Relaxed structures from a DFT study of gaseous SiMe3(NC4H8); name: trimethyl(pyrrolidino)silane

They can include metastable forms and fragments. An ion may have rearranged or come apart. Learned potentials proposed many of the starting structures.

The neutral form of SiMe3(NC4H8) (7 C, 17 H, 1 N and 1 Si atoms, singlet), relaxed in ωB97X-D3(BJ):
26
pbc="F F F"
Si 1.007 -0.652 -0.427
C 1.949 0.327 -1.714
H 1.32 0.569 -2.585
H 2.808 -0.258 -2.081
H 2.333 1.27 -1.295
C 2.135 -1.154 0.977
H 2.528 -0.272 1.508
H 1.617 -1.793 1.71
H 2.993 -1.728 0.589
C 0.315 -2.2 -1.232
H -0.255 -2.805 -0.507
H 1.12 -2.834 -1.637
H -0.363 -1.948 -2.064
C -1.868 1.231 1.692
C -1.963 1.976 0.339
C -1.16 1.101 -0.642
N -0.243 0.36 0.216
C -1.025 -0.021 1.385
H -1.358 1.856 2.44
H -2.854 0.967 2.103
H -1.509 2.975 0.416
H -3.002 2.113 0.003
H -0.611 1.691 -1.391
H -1.847 0.422 -1.19
H -1.694 -0.881 1.168
H -0.372 -0.312 2.221

The cation of SiMe3(NC4H8) (7 C, 17 H, 1 N and 1 Si atoms, charge +1, doublet), relaxed in ωB97X-D3(BJ):
26
pbc="F F F"
Si 1.15 -0.417 -0.719
C 1.62 1.032 -1.769
H 0.82 1.327 -2.465
H 2.497 0.757 -2.378
H 1.904 1.905 -1.161
C 2.421 -0.902 0.532
H 2.735 -0.053 1.158
H 2.08 -1.721 1.183
H 3.316 -1.262 -0.001
C 0.433 -1.842 -1.662
H 0.063 -2.635 -0.994
H 1.226 -2.282 -2.29
H -0.384 -1.533 -2.332
C -1.805 0.685 2.031
C -2.526 0.886 0.694
C -1.365 1.001 -0.296
N -0.303 0.183 0.263
C -0.599 -0.172 1.639
H -1.461 1.648 2.44
H -2.427 0.199 2.795
H -3.175 1.772 0.675
H -3.144 0.009 0.445
H -0.966 2.035 -0.35
H -1.573 0.692 -1.333
H -0.839 -1.256 1.638
H 0.304 -0.057 2.259
